Relaxed surfaces of In3BiTe (P21/m)

Miller indices refer to the conventional cell with roughly a = 7.4 Å, b = 4.8 Å, c = 10.0 Å, beta = 110.5°. A slab's termination, or an adsorbate's site, needn't be the most stable one. Unless it was free, the lattice is the bulk crystal's, which may come from another functional.

A (12-3) slab (12 Bi, 36 In and 12 Te atoms), relaxed in r2SCAN+rVV10 with the first 28 atoms held:
60
Lattice="11.1353 0 0 -3.2493 15.027 0 0 0 27.0942" pbc="T T F"
In 6.94 2.658 11.105
In 1.744 7.99 11.153
Bi -2.5 12.124 11.301
Te 4.512 4.273 11.561
Te 1.395 1.381 11.726
Bi 5.157 8.557 11.986
In 0.913 12.691 12.134
In 10.102 2.996 12.182
In 7.025 6.074 12.25
In 9.377 8.036 12.941
In 6.3 11.114 13.009
In 4.353 1.419 13.056
Bi 0.109 5.553 13.205
Te 3.872 12.729 13.465
Te 0.755 9.836 13.629
Bi 7.766 1.986 13.89
In 3.522 6.12 14.038
In -1.674 11.452 14.086
In 6.385 14.529 14.153
In 0.851 1.465 14.845
In 8.909 4.543 14.912
In 3.713 9.874 14.96
Bi -0.531 14.009 15.108
Te 6.481 6.158 15.368
Te 3.364 3.265 15.533
Bi 7.126 10.442 15.793
In 2.882 14.576 15.941
In 0.935 4.88 15.989
Bi 6.395 9.693 7.361
Te 7.507 14.47 7.773
In -0.901 10.872 8.629
In 6.083 12.177 8.692
In 8.647 0.986 8.87
In 4.017 8.414 8.963
In 7.226 6.31 9.208
Bi 9.208 3.797 9.454
Bi 5.869 0.328 9.58
In -0.839 14.327 9.566
Te 2.019 10.819 9.809
Te -1.302 8.055 9.964
In 7.304 9.539 10.142
In 1.602 4.429 10.406
In 3.97 12.926 10.49
In 6.863 14.609 11.205
In 8.898 7.957 15.89
In 0.656 9.64 16.604
In 6.273 3.11 16.688
In -2.677 13.027 16.952
Te 5.928 14.51 17.13
Te 2.608 11.747 17.285
Bi 2.006 7.21 17.514
In 5.465 8.239 17.528
Bi 9.802 3.742 17.64
In 0.649 1.229 17.886
In 0.609 14.152 18.131
In -0.772 6.552 18.224
In -1.457 10.389 18.402
In 5.528 11.694 18.465
Te 8.254 8.096 19.321
Bi -1.769 12.873 19.733

A (111) slab (16 Bi, 48 In and 16 Te atoms), relaxed in r2SCAN+rVV10 with the first 28 atoms held:
80
Lattice="10.9316 0 0 0.4821 17.3755 0 0 0 27.9186" pbc="T T F"
Bi 3.098 4.142 11.23
Bi 3.339 12.83 11.23
In 5.91 0.932 12.111
In 6.151 9.62 12.111
In 5.824 4.503 12.582
In 3.343 6.764 12.628
In 6.065 13.191 12.582
In 3.584 15.452 12.628
In 3.016 1.647 13.099
In 3.257 10.335 13.099
Te 0.094 2.534 13.938
Te 0.335 11.222 13.938
Bi 6.069 7.125 13.981
Bi 6.31 15.813 13.981
In 8.927 5.005 14.051
In 9.168 13.693 14.051
In 8.925 0.153 14.513
In 9.166 8.841 14.513
Te 6.827 2.624 14.626
Bi 1.093 6.721 14.584
Te 7.068 11.312 14.626
Bi 1.334 15.409 14.584
In 3.904 3.511 15.465
In 4.146 12.199 15.465
In 3.819 7.082 15.936
In 4.06 15.77 15.936
In 1.096 0.655 15.982
In 1.337 9.343 15.982
Bi 0.132 2.338 7.039
Te 3.799 15.532 7.341
Te 4.084 5.62 7.388
In 2.567 8.526 7.47
Bi 6.152 0.804 7.657
Bi 6.216 9.185 7.759
Te 10.824 6.782 7.983
Te 10.589 15.074 8.03
In 1.583 17.158 7.969
In 2.177 13.075 8.126
In 1.654 4.488 8.434
In 8.99 10.616 8.545
In 8.619 2.063 8.694
In 8.119 7.199 9.082
In 5.31 3.359 9.215
In 7.993 15.921 9.21
In 5.647 11.377 9.755
In 5.012 7.121 9.863
In 4.966 16.383 9.914
Bi 7.94 4.525 10.405
Bi 8.097 13.158 10.433
Te 2.296 8.756 10.66
In 0.325 11.35 10.65
Te 1.694 0.15 10.816
In 10.964 2.941 10.839
In 11.024 6.524 11.158
In 11.083 14.978 11.174
Te 8.745 0.277 11.258
Te 9.018 8.968 11.334
In 0.869 4.302 16.313
In 1.155 12.911 16.252
In 7.424 16.132 17.028
In 7.127 7.792 17.058
Te 8.954 5.07 17.183
Bi 4.028 9.735 17.337
Te 9.361 13.752 17.296
Bi 3.652 1.113 17.484
In 6.768 2.13 17.702
In 7.354 11.414 17.769
Te 5.088 5.181 17.875
Te 5.112 13.896 17.945
Bi 9.8 0.648 17.957
Bi 10.235 9.5 18.224
In 2.423 5.571 18.687
In 2.288 14.317 18.721
In 1.194 2.421 18.753
In 10.631 6.636 18.938
In 1.732 11.346 18.966
In 2.328 8.417 19.634
In 8.903 3.223 19.729
In 10.489 15.402 19.696
Bi 0.708 4.466 20.892

A (10-2) slab (10 Bi, 30 In and 10 Te atoms), relaxed in r2SCAN+rVV10:
50
Lattice="4.6823 0 0 0 14.6215 0 0 0 37.4438" pbc="T T F"
Bi 3.512 4.421 7.204
In 1.171 7.049 7.964
In 1.171 3.261 8.611
Te 1.171 0.351 8.76
In 3.512 12.729 8.89
Te 3.512 8.515 9.8
In 3.512 5.527 9.921
In 1.171 10.507 10.544
In 3.512 1.331 10.631
Bi 1.171 4.752 11.491
Bi 3.512 13.101 12.062
In 1.171 1.868 12.699
In 3.512 7.171 12.844
Te 1.171 9.346 13.44
In 1.171 12.295 13.66
Te 3.512 2.951 14.621
In 3.512 0.036 14.651
In 1.171 5.087 15.15
In 3.512 10.26 15.376
Bi 1.171 13.868 16.285
Bi 3.512 7.372 16.522
In 1.171 10.932 17.377
In 3.512 1.626 17.625
Te 1.171 3.764 18.14
In 1.171 6.715 18.241
In 3.512 8.881 19.203
Te 3.512 11.832 19.304
In 1.171 13.971 19.819
In 3.512 4.664 20.067
Bi 1.171 8.225 20.922
Bi 3.512 1.728 21.159
In 1.171 5.336 22.068
In 3.512 10.509 22.293
In 1.171 0.939 22.793
Te 1.171 12.645 22.823
In 3.512 3.302 23.784
Te 3.512 6.25 24.003
In 1.171 8.425 24.6
In 3.512 13.728 24.745
Bi 1.171 2.496 25.382
Bi 3.512 10.844 25.953
In 1.171 14.266 26.813
In 3.512 5.089 26.9
In 1.171 10.069 27.523
Te 1.171 7.082 27.644
In 1.171 2.867 28.554
Te 3.512 0.624 28.683
In 3.512 12.335 28.833
In 3.512 8.548 29.48
Bi 1.171 11.175 30.24

A (211) slab (10 Bi, 30 In and 10 Te atoms), relaxed in r2SCAN+rVV10 with the first 20 atoms held:
50
Lattice="10.9316 0 0 -1.7645 11.7555 0 0 0 26.2023" pbc="T T F"
Te 8.832 0.141 10.939
In 5.824 4.788 10.923
In 5.91 1.231 11.49
Bi 6.069 7.7 11.515
In 9.166 9.496 11.536
In 3.016 2.198 12.233
In 8.927 5.688 12.187
Bi 1.093 7.485 12.208
Te 0.094 3.288 12.784
In 1.337 10.397 12.801
Te 6.827 3.57 13.418
In 3.819 8.217 13.402
In 8.925 1.169 14.015
In 3.904 4.66 13.969
Bi 4.063 11.128 13.994
In 1.011 5.627 14.712
In 6.921 9.117 14.666
Bi -0.913 10.914 14.687
In 1.096 2.07 15.279
Te 9.02 6.716 15.263
In 0.075 10.542 7.416
Bi 4.383 11.308 7.358
In 8.897 1.126 7.905
In 6.371 6.549 7.965
Te 2.131 8.223 7.958
Te 8.682 8.702 8.361
In 5.789 2.251 8.696
Bi 8.125 4.145 9.024
In -0.209 6.546 9.284
In 6.085 9.757 9.28
Bi 3.295 3.814 9.575
In 0.063 2.558 9.714
In 2.975 10.326 9.969
In 3.29 6.791 10.216
Te 0.219 11.702 10.361
Te 4.937 6.912 15.841
In 3.63 0.067 15.986
In 2.181 8.288 16.233
In 6.857 4.3 16.488
Bi 3.626 3.044 16.627
In 7.129 0.312 16.918
In -0.929 8.856 16.922
Bi 9.727 2.713 17.178
In 1.132 4.607 17.507
Te 7.406 9.912 17.841
In 0.55 0.308 18.237
Te 3.025 10.39 18.244
In 8.955 5.732 18.297
Bi 0.773 7.305 18.844
In 5.081 8.072 18.786

A (113) slab (10 Bi, 30 In and 10 Te atoms), relaxed in r2SCAN+rVV10 with the first 20 atoms held:
50
Lattice="8.6911 0 0 -3.9491 16.5047 0 0 0 27.029" pbc="T T F"
In 5.837 11.611 11.153
Bi 0.819 9.123 11.671
In 2.905 14.314 11.79
Te 2.536 1.202 11.865
In 0.097 3.293 12.166
In 4.948 3.227 12.642
Te 2.509 5.319 12.943
In -1.809 8.711 13.019
Bi 0.277 13.902 13.137
In 3.315 8.351 13.374
In 3.95 11.414 13.655
Bi 6.987 5.863 13.892
In 0.382 11.054 14.01
Te 4.755 14.446 14.086
In 6.266 0.033 14.387
In -1.524 16.471 14.863
Te -0.013 2.058 15.164
In 4.36 5.451 15.239
Bi -2.245 10.642 15.358
In 1.427 8.154 15.876
Bi 2.429 0.442 7.554
In 4.833 10.12 8.095
Te -1.218 11.699 8.543
In -0.267 14.474 9.191
In -3.631 15.605 9.245
In 1.619 2.934 9.345
Bi 3.543 12.801 9.329
Te 4.708 4.102 9.541
In 4.507 1.114 9.602
In 2.521 6.288 9.931
In 7.116 5.927 10.548
In 0.91 11.846 10.577
Te 5.008 8.433 10.746
Bi 7.096 0.681 10.947
In -2.142 14.685 11.654
In 0.715 5.08 15.375
Bi 4.118 2.579 16.081
Te 2.257 11.332 16.283
In 6.354 7.919 16.452
In 0.148 13.838 16.481
In 4.743 13.477 17.098
In 6.707 2.146 17.427
Te 2.557 15.663 17.488
In 0.904 0.327 17.684
Bi 3.722 6.964 17.7
In 2.204 4.16 17.784
In -1.159 5.291 17.838
Te -0.208 8.066 18.486
In 2.431 9.645 18.934
Bi 0.094 2.818 19.475

A (21-1) slab (8 Bi, 24 In and 8 Te atoms), relaxed in r2SCAN+rVV10 with the first 16 atoms held:
40
Lattice="10.9316 0 0 -4.674 10.1068 0 0 0 25.8379" pbc="T T F"
In 8.03 5.735 11.075
In 1.912 9.615 11.164
Bi 8.836 1.459 11.305
Bi 3.86 0.821 11.65
In 6.11 2.772 11.791
In -0.008 6.651 11.88
In 3.007 4.187 12.43
Te 2.914 7.403 12.842
Te 7.113 8.08 12.996
In 0.763 1.19 13.408
In 8.591 2.605 14.047
In -0.896 8.832 13.958
Bi -0.09 4.556 14.188
Bi 5.866 3.917 14.533
In 8.116 5.868 14.674
In 1.998 9.748 14.763
Te 3.113 1.822 7.222
In 2.998 4.881 7.8
Bi 2.055 8.764 8.309
In 5.868 2.147 8.389
Bi -2.703 7.436 8.461
In 0.076 6.684 8.742
In -0.805 9.672 8.855
In 8.781 3.6 9.026
In 1.175 1.072 9.661
Te 0.844 4.193 10.011
Te 5.143 4.934 10.086
In 5.053 8.156 10.471
In 4.975 7.327 15.367
Te 9.558 0.443 15.752
Te 2.926 1.183 15.827
In 2.595 4.305 16.177
In 5.921 1.777 16.811
In -0.099 5.811 16.983
In -0.98 8.8 17.096
In 8.834 3.23 17.449
Bi 1.799 8.047 17.377
Bi -2.959 6.72 17.528
In 0.772 0.495 18.038
Te 0.657 3.555 18.616

A (11-4) slab (10 Bi, 30 In and 10 Te atoms), relaxed in r2SCAN+rVV10 with the first 24 atoms held:
50
Lattice="8.6911 0 0 4.4662 16.779 0 0 0 28.1771" pbc="T T F"
Bi 1.704 2.886 11.599
In 4.332 1.483 11.725
In 9.129 14.94 12.084
Bi 11.757 13.537 12.21
In 5.562 15.405 12.284
Te 3.659 6.845 12.922
In 3.549 10.087 12.937
In 7.389 9.621 13.055
Te 7.279 12.863 13.071
In 5.376 4.303 13.709
Bi 7.872 6.171 13.783
In 1.809 4.768 13.909
In 2.14 1.446 14.268
Bi 4.768 0.043 14.394
In 7.264 1.911 14.468
Te 9.828 10.13 15.106
In 9.717 13.372 15.122
In 4.867 12.906 15.24
Te 4.756 16.148 15.255
In 2.854 7.588 15.893
Bi 5.35 9.456 15.967
In 7.977 8.052 16.093
In 8.309 4.731 16.452
Bi 2.245 3.328 16.578
Bi 11.428 12.888 7.468
In 10.519 15.44 8.501
Te 8.498 0.09 8.703
In 8.606 3.27 8.9
In 4.586 13.834 9.535
Bi 7.98 16.257 9.652
In 10.113 12.131 9.96
In 7.373 13.131 10.027
Te 6.089 3.547 10.628
In 9.849 6.464 10.982
In 6.229 6.711 11.043
Te 9.811 9.525 11.011
In 7.812 0.924 11.552
In 4.828 5.29 16.625
In 10.877 16.282 17.134
Te 7.295 13.468 17.166
In 7.258 16.529 17.195
Te 6.551 2.667 17.549
In 9.733 9.862 18.15
In 6.993 10.862 18.217
Bi 9.126 6.736 18.526
In 3.83 9.159 18.642
In 4.034 2.944 19.277
Te 4.143 6.124 19.474
In 6.588 7.553 19.676
Bi 5.679 10.105 20.709

A (11-4) slab (16 Bi, 48 In and 16 Te atoms), relaxed in r2SCAN+rVV10 with the first 24 atoms held:
80
Lattice="8.6911 0 0 4.4662 16.779 0 0 0 34.7301" pbc="T T F"
Te 9.828 10.13 15.106
In 9.717 13.372 15.122
In 4.867 12.906 15.24
Te 4.756 16.148 15.255
In 2.854 7.588 15.893
Bi 5.35 9.456 15.967
In 7.977 8.052 16.093
In 8.309 4.731 16.452
Bi 2.245 3.328 16.578
In 4.741 5.196 16.652
Te 7.305 13.414 17.291
In 7.195 16.657 17.306
Te 6.459 2.653 17.439
In 11.035 16.19 17.424
In 9.022 10.872 18.078
Bi 11.518 12.74 18.152
In 5.455 11.337 18.278
In 5.786 8.016 18.637
Bi 8.414 6.612 18.763
In 10.91 8.48 18.837
In 8.897 3.162 19.49
Te 4.783 16.699 19.475
In 4.046 2.696 19.608
Te 3.936 5.938 19.624
Bi 11.492 12.859 7.386
In 10.581 15.426 8.357
Te 8.557 0.048 8.676
In 8.728 3.332 9.023
In 4.654 13.816 9.451
Bi 8.102 16.279 9.565
In 10.048 12.111 9.806
In 7.425 13.269 10.021
Te 6.114 3.64 10.625
Te 9.624 9.455 10.76
In 9.784 6.346 11
In 6.232 6.794 11.104
In 7.742 0.814 11.489
In 4.385 1.54 11.636
Bi 1.665 2.707 11.737
In 9.491 15.061 11.973
Bi 11.793 13.266 12.094
In 5.511 15.396 12.305
In 3.229 10.035 12.678
Te 3.602 6.806 12.875
In 7.438 9.795 12.945
Te 7.322 13.01 13.008
In 5.409 4.225 13.683
Bi 7.889 6.181 13.804
In 1.822 4.709 13.91
Bi 4.806 0.051 14.345
In 2.174 1.367 14.339
In 7.306 1.901 14.448
In 6.457 14.167 20.282
In 11.59 14.701 20.391
Bi 8.958 16.017 20.385
In 3.25 11.359 20.82
Bi 5.874 9.887 20.926
In 8.355 11.843 21.047
Te 6.442 3.058 21.722
In 6.326 6.273 21.785
Te 10.162 9.262 21.856
In 1.844 6.033 22.052
In 8.253 0.672 22.425
Bi 1.971 2.802 22.636
In 4.273 1.007 22.757
Bi 12.098 13.361 22.993
In 9.379 14.528 23.094
In 6.021 15.254 23.241
In 7.531 9.274 23.626
In 3.979 9.722 23.73
Te 4.14 6.613 23.971
Te 7.65 12.427 24.105
In 6.339 2.799 24.709
In 3.715 3.957 24.924
Bi 10.128 16.568 25.165
In 9.11 2.252 25.279
In 5.036 12.736 25.707
Te 5.207 16.02 26.054
In 3.183 0.642 26.373
Bi 2.271 3.209 27.344
